Relaxed structures: amorphous Zn59Ge21W14Sn6 oxide

A learned potential made each cell by melting and quenching, and DFT then relaxed it at 0 K.

A cell of the glass, with its volume free (Ge8O61Sn2W6Zn23), relaxed in r2SCAN+rVV10:
100
Lattice="10.8414 0 0 0 10.8414 0 0 0 10.8414" pbc="T T T"
O 2.031 2.941 0.242
W 9.893 3.68 0.501
Zn 6.136 8.674 0.598
O 8.134 3.754 0.725
O 4.209 4.895 0.655
O 2.983 0.558 0.888
Ge 1.318 1.429 0.924
O 9.217 10.196 0.907
Zn 2.188 4.966 0.979
Ge 3.136 9.639 0.986
O 10.298 2.037 1.054
O 6.64 6.361 1.196
O 6.896 0.788 1.499
O 9.908 7.417 1.499
O 10.706 4.756 1.677
O 4.525 8.978 1.781
Zn 7.397 2.55 2.218
O 1.86 9.229 2.236
Zn 4.514 3.796 2.28
W 8.343 10.412 2.415
O 7.053 9.159 2.507
O 1.234 1.335 2.709
O 2.609 3.951 2.826
Ge 6.699 5.697 2.825
O 4.06 1.954 2.936
O 6.34 3.958 2.884
O 2.152 6.43 2.864
Zn 10.026 6.131 2.985
O 8.442 1.243 3.266
O 5.216 6.302 3.515
Ge 2.16 8.035 3.542
Zn 5.252 9.218 3.536
O 9.603 9.69 3.513
O 8.177 6.152 3.629
Zn 0.619 10.486 3.696
W 2.666 2.006 4.055
Ge 1.924 5.011 4.122
O 0.295 5.666 4.539
O 2.308 0.278 4.628
O 3.606 8.327 4.579
O 1.419 3.298 4.801
O 1.027 8.56 4.787
O 5.271 10.626 4.881
Zn 8.758 1.506 5.141
O 6.201 8.321 5.192
O 8.946 3.344 5.278
Zn 7.833 7.113 5.35
O 10.459 0.419 5.375
O 3.143 5.419 5.36
Sn 4.79 6.732 5.398
O 3.698 2.174 5.56
Zn 9.516 9.526 5.588
O 7.833 10.607 5.809
Zn 2.71 9.671 5.958
Zn 10.679 3.684 6.06
Zn 0.184 6.97 6.065
O 6.603 5.844 6.238
O 9.331 7.815 6.187
W 6.161 10.036 6.347
Zn 7.704 4.288 6.369
Ge 0.225 0.637 7.031
O 4.215 10.198 7.2
O 0.645 2.293 7.279
Zn 3.627 4.922 7.343
O 10.505 5.192 7.277
O 4.285 6.795 7.321
O 1.391 10.213 7.349
O 6.198 0.871 7.377
Sn 4.285 1.566 7.37
O 4.784 3.456 7.724
O 6.36 8.773 7.698
Zn 8.12 1.48 7.918
O 7.854 3.305 7.949
O 1.2 7.258 7.89
O 9.625 0.245 7.953
Zn 6.141 6.816 8.086
O 2.033 4.555 8.353
W 0.693 5.783 8.743
O 3.003 1.443 8.842
Zn 1.473 2.723 8.995
Zn 6.305 3.536 8.984
Zn 4.525 9.117 8.965
Zn 1.466 9.88 9.24
O 6.302 5.392 9.403
O 9.724 6.343 9.619
O 10.567 3.837 9.688
O 8.02 1.056 9.836
O 10.584 9.004 9.839
Zn 9.717 0.138 9.959
O 5.053 7.553 10.158
O 2.879 9.084 10.191
O 0.738 0.618 10.28
O 5.532 10.271 10.285
O 5.606 2.338 10.429
O 1.363 6.009 10.442
O 7.829 8.295 10.44
Zn 3.755 2.004 10.547
Ge 6.503 0.821 10.619
W 9.513 7.814 10.645
Ge 5.411 5.968 10.787

A cell of the glass, with its volume free (Ge8O60Sn3W5Zn23), relaxed in r2SCAN+rVV10:
99
Lattice="10.8086 0 0 0 10.8086 0 0 0 10.8086" pbc="T T T"
O 1.869 10.698 0.2
O 10.073 1.01 0.309
O 7.04 7.796 0.284
O 4.258 8.641 0.444
Ge 7.951 9.287 0.401
O 7.211 5.102 0.615
Ge 5.623 4.281 0.844
Zn 2.001 5.73 0.778
O 6.728 2.69 0.86
O 7.165 10.774 0.918
O 4.704 5.97 1
O 10.447 3.547 1.413
O 9.385 9.176 1.44
Sn 8.488 3.416 1.524
Zn 5.85 1.11 1.717
O 3.923 1.642 1.737
Zn 7.264 6.714 1.829
Zn 10.518 7.705 1.877
Zn 2.448 0.407 1.955
O 9.21 6.226 1.96
O 2.201 4.323 2.08
O 1.601 7.163 2.081
Zn 3.412 7.995 2.121
Zn 9.997 0.103 2.166
O 5.238 4.025 2.584
O 8.956 1.749 2.723
Ge 0.704 3.656 2.758
O 3.403 9.758 2.947
Zn 3.422 3.068 3.013
O 0.96 10.449 3.08
O 7.773 4.27 3.284
O 4.473 7.161 3.532
O 6.591 1.755 3.578
O 1.479 2.319 3.619
O 7.168 7.013 3.754
O 10.705 4.725 3.899
Sn 8.993 5.982 3.934
Zn 1.311 6.566 3.966
O 10.327 7.548 4.103
O 8.955 10.419 4.075
W 6.15 3.617 4.281
W 2.235 9.816 4.401
W 8.252 1.218 4.515
O 4.447 2.98 4.733
W 5.58 7.227 4.915
O 2.219 8.124 4.877
O 6.012 5.215 5.137
O 5.743 9.015 5.102
Zn 10.006 9.102 5.194
Zn 0.689 1.55 5.266
O 9.644 2.039 5.345
O 1.893 5.243 5.328
O 3.361 10.749 5.437
O 7.255 2.944 5.592
O 0.75 10.334 5.625
O 9.123 5.46 5.836
O 7.336 0.398 5.907
Zn 0.059 4.67 5.912
Zn 3.829 1.742 6.087
O 4.257 6.789 6.227
O 6.864 7.371 6.52
O 1.973 1.787 6.748
Ge 2.825 5.892 6.65
Sn 7.1 9.362 6.71
O 9.065 9.104 6.869
Zn 7.705 5.763 7.014
Zn 1.71 10.679 7.381
O 5.066 1.99 7.51
Zn 7 2.834 7.493
O 1.56 6.809 7.474
O 3.265 4.531 7.691
O 0.093 4.029 7.78
O 5.741 9.885 8.038
Zn 1.945 3.142 8.098
O 6.845 4.578 8.207
O 2.643 9.264 8.435
O 0.211 0.237 8.587
Ge 5.662 0.73 8.6
Zn 4.963 4.679 8.569
Zn 9.925 9.318 8.601
O 7.255 1.469 8.811
O 9.01 6.128 8.871
Ge 1.741 7.803 8.916
O 5.436 6.625 9.094
W 10.091 4.743 9.266
O 0.229 8.144 9.628
O 8.353 9.778 9.581
Zn 7.25 6.231 9.743
O 1.723 2.357 9.865
O 4.582 0.689 9.971
O 2.774 6.777 10.005
Ge 0.706 0.89 10.13
O 9.096 3.521 10.076
Zn 3.458 9.95 10.077
Zn 8.346 0.939 10.235
O 4.581 3.786 10.316
O 0.534 5.314 10.337
Ge 4.516 7.099 10.471
Zn 3.526 2.208 10.669

A cell of the glass, with its volume free (Ge9O60Sn2W5Zn23), relaxed in r2SCAN+rVV10:
99
Lattice="10.8297 0 0 0 10.8297 0 0 0 10.8297" pbc="T T T"
O 1.492 2.122 0.048
O 7.579 6.953 0.107
Zn 3.441 1.123 0.195
Ge 3.969 4.326 0.202
O 1.187 5.943 0.415
Zn 8.98 10.033 0.417
O 6.014 1.35 0.53
O 5.202 8.895 0.495
O 2.765 10.209 0.597
O 10.163 3.62 0.765
Zn 10.609 1.68 0.934
O 8.623 1.408 1.038
Zn 6.619 5.438 0.972
Ge 1.08 10.033 0.981
O 3.916 2.803 1.098
O 0.588 8.35 1.146
Ge 0.321 4.861 1.477
O 3.901 5.56 1.48
Zn 6.7 8.412 1.575
Zn 8.822 7.095 1.689
O 8.55 9.027 1.955
Zn 4.014 9.633 2.047
O 7.185 3.816 2.086
O 0.372 0.158 2.284
Sn 5.333 2.146 2.422
O 10.007 5.832 2.417
Ge 8.224 2.388 2.479
O 1.487 4.079 2.599
O 6.925 6.623 2.617
O 4.12 0.648 2.793
O 5.54 8.921 3.169
Zn 9.982 9.66 3.184
Sn 3.158 5.125 3.277
O 6.963 1.516 3.355
O 9.533 2.921 3.504
O 4.597 3.605 3.601
Zn 7.658 5.182 3.637
O 2.669 9.3 3.585
Zn 0.655 2.699 3.83
O 1.837 6.519 3.979
O 10.725 8.23 4.239
O 9.147 0.149 4.304
O 4.762 6.105 4.268
Zn 10.636 6.162 4.258
Zn 3.034 0.343 4.357
W 5.638 7.696 4.496
Ge 1.647 8.239 4.491
O 1.358 1.25 4.72
O 9.004 5.523 5.047
O 6.784 4.196 5.101
O 3.092 4.406 5.218
O 0.397 4.131 5.323
O 7.218 7.559 5.26
Zn 9.262 3.665 5.423
W 5.075 3.949 5.56
O 4.693 8.403 5.798
W 8.729 0.396 5.985
O 5.105 2.291 6.101
O 1.744 8.454 6.25
O 7.106 10.531 6.27
O 3.306 0.197 6.361
O 8.791 2.133 6.419
Ge 1.748 4.407 6.391
Zn 8.259 6.472 6.536
Zn 1.522 1.049 6.552
Zn 3.352 9.207 7.013
O 9.943 10.377 6.984
O 4.94 4.89 7.076
O 2.314 2.995 7.262
O 1.604 5.848 7.321
Zn 0.429 7.504 7.394
Zn 4.345 1.276 7.594
O 9.368 7.611 7.616
Zn 6.367 10.006 7.884
O 7.599 5.887 8.307
O 0.936 0.997 8.384
O 4.522 9.572 8.538
O 6.164 1.205 8.58
Zn 5.804 5.435 8.715
O 0.256 3.623 8.817
Zn 10.338 10.252 8.835
Zn 2.583 6.179 9.012
O 6.87 8.471 8.967
W 1.664 2.538 9.124
O 3.468 1.773 9.198
Ge 8.416 7.262 9.242
O 1.366 7.768 9.181
O 4.442 6.807 9.304
O 8.307 0.13 9.618
O 7.993 3.093 9.671
O 2.799 4.33 9.723
Ge 5.174 8.352 9.662
Zn 9.539 4.246 9.788
O 9.807 6.141 9.929
W 7.222 1.533 10.005
O 9.62 8.559 9.973
O 5.612 4.489 10.425
Ge 0.253 7.348 10.482
O 10.795 10.757 10.623

A cell of the glass, with its volume free (Ge8O61Sn2W6Zn23), relaxed in r2SCAN+rVV10:
100
Lattice="10.9401 0 0 0 10.9401 0 0 0 10.9401" pbc="T T T"
O 9.094 1.962 0.017
O 3.773 0.615 0.404
O 1.162 1.767 0.421
Zn 10.881 5.954 0.371
Ge 2.906 2.132 0.571
O 8.898 6.182 0.781
W 8.079 7.719 0.948
O 6.926 10.689 0.921
Zn 0.056 9.003 0.999
O 10.209 10.752 1.041
Zn 3.045 9.902 1.102
O 4.311 8.472 1.311
O 4.917 5.61 1.388
O 0.546 7.251 1.589
Ge 0.406 0.883 1.756
O 5.753 1.85 2.188
Ge 5.049 7.181 2.196
O 3.025 2.667 2.251
O 1.635 10.606 2.316
O 6.784 7.527 2.359
O 8.976 8.712 2.355
W 6.665 0.409 2.644
O 2.198 5.084 2.565
Zn 4.047 4.544 2.739
O 8.287 0.759 3.199
O 0.147 1.793 3.21
Zn 1.321 3.398 3.232
O 10.687 4.677 3.414
Sn 1.109 6.53 3.363
Zn 4.174 1.916 3.638
O 5.843 9.935 3.563
O 7.796 5.453 3.793
O 2.171 8.254 3.826
O 4.815 6.794 3.898
Ge 9.455 8.6 4.041
O 10.284 7.061 4.202
O 10.52 9.992 4.328
Sn 1.672 10.118 4.272
O 3.439 0.238 4.411
O 4.615 3.732 4.379
W 9.242 4.758 4.521
Zn 6.708 6.981 4.479
Zn 9.583 1.143 4.653
O 5.849 1.188 4.659
O 8.861 3.068 4.788
O 8.072 8.275 5.093
Ge 5.03 10.539 5.136
O 1.872 5.927 5.169
Zn 3.415 7.458 5.16
O 1.972 3.038 5.267
Zn 3.303 4.57 5.595
Zn 5.855 2.991 5.691
O 4.37 9.02 5.812
O 0.031 1.43 6.127
O 8.59 0.279 6.231
O 9.569 5.429 6.191
O 1.727 10.179 6.237
O 6.648 5.861 6.322
Zn 0.612 5.91 6.636
Zn 8.817 7.235 6.592
O 3.789 6.267 6.723
W 1.251 2.546 6.864
O 0.022 7.72 6.877
O 5.753 10.765 6.867
O 7.074 2.485 7.094
O 4.591 3.934 7.125
Ge 7.236 0.735 7.26
Ge 1.005 9.091 7.349
O 0.911 4.204 7.493
W 5.352 5.831 7.548
Zn 9.934 0.353 7.631
Zn 4.375 9.249 7.729
O 2.593 1.784 7.753
O 5.457 7.515 8.206
O 2.453 8.493 8.224
O 8.294 7.837 8.251
O 10.873 9.879 8.493
O 10.79 2.007 8.582
Zn 4.134 2.665 8.59
O 7.92 0.039 8.811
Zn 6.989 9.016 8.829
Zn 6.884 3.354 8.9
O 8.708 3.969 9.101
Zn 9.937 8.172 9.065
O 5.727 5 9.19
O 5.707 1.978 9.416
O 5.232 9.718 9.437
O 0.439 6.939 9.625
Ge 1.998 7.73 9.814
W 9.995 3.029 9.875
O 3.4 6.735 10.085
O 3.336 3.364 10.348
Zn 4.848 8.049 10.347
Zn 5.516 0.421 10.424
Zn 4.258 5.036 10.606
O 6.718 7.655 10.717
O 0.071 4.177 10.775
O 9.102 8.845 10.773
O 1.748 9.113 10.84
Zn 8.647 10.937 10.779

A cell of the glass, with its volume free (Ge8O60Sn3W5Zn23), relaxed in r2SCAN+rVV10:
99
Lattice="10.8342 0 0 0 10.8342 0 0 0 10.8342" pbc="T T T"
O 5.05 3.207 0.026
O 10.555 0.312 0.299
O 2.954 5.236 0.45
O 6.816 8.693 0.999
Zn 0.997 1.372 1.327
Zn 8.544 7.323 1.328
O 3.295 10.085 1.269
O 8.259 0.122 1.495
O 2.79 2.099 1.467
O 0.291 3.219 1.48
W 9.443 3.904 1.559
Zn 0.745 7.97 1.639
Zn 5.994 3.204 1.708
Zn 3.512 6.405 1.813
Ge 9.889 10.426 1.843
O 9.862 8.674 1.922
O 7.949 2.898 1.968
O 9.522 5.607 1.997
Ge 3.798 0.751 2.076
O 5.459 1.287 2.101
Ge 6.213 8.224 2.613
O 0.37 0.225 2.808
Zn 2.097 3.613 2.8
O 2.085 7.489 2.798
Zn 6.94 0.305 2.87
O 4.612 7.61 2.862
O 3.705 4.748 3.13
O 7.549 7.186 3.096
Zn 3.128 9.07 3.298
O 6.15 3.951 3.496
O 3.34 0.207 3.701
O 1.052 4.977 3.738
O 6.099 9.62 3.706
O 9.543 3.55 3.751
O 8.38 0.677 4.114
O 1.762 2.229 4.107
Zn 7.869 2.67 4.124
Zn 2.065 6.444 4.394
W 4.799 4.512 4.63
Zn 8.664 7.568 4.61
Ge 10.564 4.522 4.74
O 9.83 9.09 4.942
O 1.84 9.591 4.932
W 1.693 0.648 4.965
O 4.248 2.995 5.325
O 9.794 6.069 5.337
O 3.633 5.853 5.448
Ge 9.245 10.703 5.39
O 10.772 0.782 5.545
Zn 5.989 9.344 5.594
O 6.101 5.137 5.849
O 7.224 2.438 5.883
O 7.428 8.098 6.095
Zn 5.474 1.789 6.188
O 1.55 7.012 6.248
Zn 0.515 8.717 6.178
O 0.094 4.151 6.438
O 2.521 0.989 6.492
O 4.683 8.003 6.476
O 5.535 10.776 6.728
Zn 6.263 6.707 6.833
Zn 7.515 3.942 6.87
O 8.447 10.527 6.934
W 3.251 7.089 7.115
Ge 10.247 5.825 7.156
O 10.012 7.604 7.622
O 8.721 5.118 7.745
O 0.339 9.98 7.678
Sn 8.301 8.73 7.882
O 4.907 1.951 8.153
O 3.905 5.852 8.212
Zn 0.746 3.544 8.311
O 2.671 8.322 8.277
Zn 2.924 1.22 8.417
Ge 5.669 0.069 8.487
O 7.069 7.103 8.537
O 10.493 1.707 8.623
O 0.485 5.514 8.562
O 6.739 3.985 8.718
O 6.661 9.499 9.016
O 2.259 2.846 9.135
W 10.78 0.052 9.15
O 4.145 10.593 9.285
Ge 5.89 2.671 9.443
O 9.227 9.773 9.465
O 6.752 1.108 9.62
Sn 7.872 5.504 9.61
Zn 0.076 7.118 9.613
O 1.735 0.044 9.688
Zn 4.414 5.787 10.158
Zn 6.054 7.881 10.197
Sn 2.922 9.231 10.207
O 9.108 6.908 10.355
O 8.985 4.072 10.647
O 4.178 7.763 10.622
O 1.171 8.292 10.644
Zn 7.676 10.37 10.621
Zn 2.982 3.441 10.735
O 6.299 5.881 10.813

A cell of the glass, with its volume free (Ge8O61Sn2W6Zn23), relaxed in r2SCAN+rVV10:
100
Lattice="10.9307 0 0 0 10.9307 0 0 0 10.9307" pbc="T T T"
O 7.383 4.916 0.11
W 9.067 5.665 0.075
O 1.598 4.988 0.302
Ge 1.393 6.705 0.271
Zn 2.123 0.954 0.728
Zn 6.628 7.741 0.88
O 2.579 10.039 0.934
Zn 7.108 0.037 0.975
O 8.569 1.15 1.138
Zn 4.605 9.869 1.128
Zn 4.299 5.312 1.337
O 5.166 0.808 1.492
O 5.267 3.404 1.481
O 9.381 5.958 1.794
O 1.443 7.51 1.83
O 9.833 9.028 1.824
O 6.48 9.403 1.84
O 2.909 2.215 1.999
Zn 1.847 3.958 1.977
Zn 6.946 4.324 2.066
O 5.878 6.351 2.051
Ge 2.176 9.008 2.273
O 8.659 3.55 2.493
O 2.959 5.378 2.603
W 4.601 2.125 2.836
O 10.646 0.81 2.974
O 3.811 8.951 2.977
Sn 8.472 1.712 3.105
O 0.565 3.451 3.331
Zn 9.902 4.707 3.342
W 10.169 9.838 3.337
O 1.133 9.738 3.457
O 6.48 2.021 3.606
Zn 6.965 9.407 3.749
O 8.448 10.677 3.658
Ge 6.111 6.445 3.844
O 7.461 7.549 3.921
O 4.064 0.696 3.983
O 4.16 3.385 4.039
O 6.773 4.841 4.07
Ge 0.305 1.981 4.23
Zn 3.262 5.315 4.435
Ge 4.131 9.952 4.458
O 9.921 8.761 4.703
O 4.673 6.665 4.826
O 9.572 2.069 4.906
O 10.218 5.666 4.898
Zn 8.996 7.04 4.968
O 5.641 9.452 5.124
O 1.573 1.388 5.243
Zn 6.413 3.367 5.219
Zn 2.956 2.718 5.747
O 2.996 9.446 5.67
O 2.2 4.514 5.803
Zn 0.273 4.93 6.298
Zn 4.23 7.934 6.29
O 4.905 3.231 6.424
O 7.626 2.641 6.607
O 7.944 7.013 6.612
Zn 1.971 10.764 6.637
O 9.508 0.162 7.044
O 10.501 3.239 7.076
W 9.194 2.039 7.204
O 3.258 1.483 7.462
O 5.756 0.555 7.597
Zn 2.692 5.005 7.637
O 3.71 6.591 7.596
O 0.907 9.242 7.578
Ge 4.915 2.139 7.756
O 0.789 5.682 8.049
O 0.883 0.756 8.085
O 4.383 9.1 8.104
W 8.061 7.264 8.34
Zn 0.747 7.514 8.308
Ge 10.543 10.233 8.258
O 9.586 8.389 8.4
O 7.22 9.189 8.399
O 2.197 3.48 8.748
O 6.297 6.712 8.791
W 5.781 10.092 8.804
O 8.862 5.757 8.886
Ge 2.039 1.748 9.032
O 8.956 2.015 8.959
O 5.488 2.983 9.195
Sn 4.225 7.338 9.354
Zn 0.665 4.319 9.54
Zn 6.007 4.829 9.613
O 3.376 1.105 10.048
O 2.276 7.592 9.956
O 10.131 10.433 9.971
O 6.231 0.253 10.17
O 4.464 5.686 10.429
O 5.202 8.796 10.436
O 0.867 1.904 10.531
Zn 9.889 1.442 10.65
O 10.023 4.213 10.627
O 10.673 6.98 10.574
O 8.158 7.521 10.637
Zn 4.981 1.992 10.799
Zn 9.708 8.756 10.768
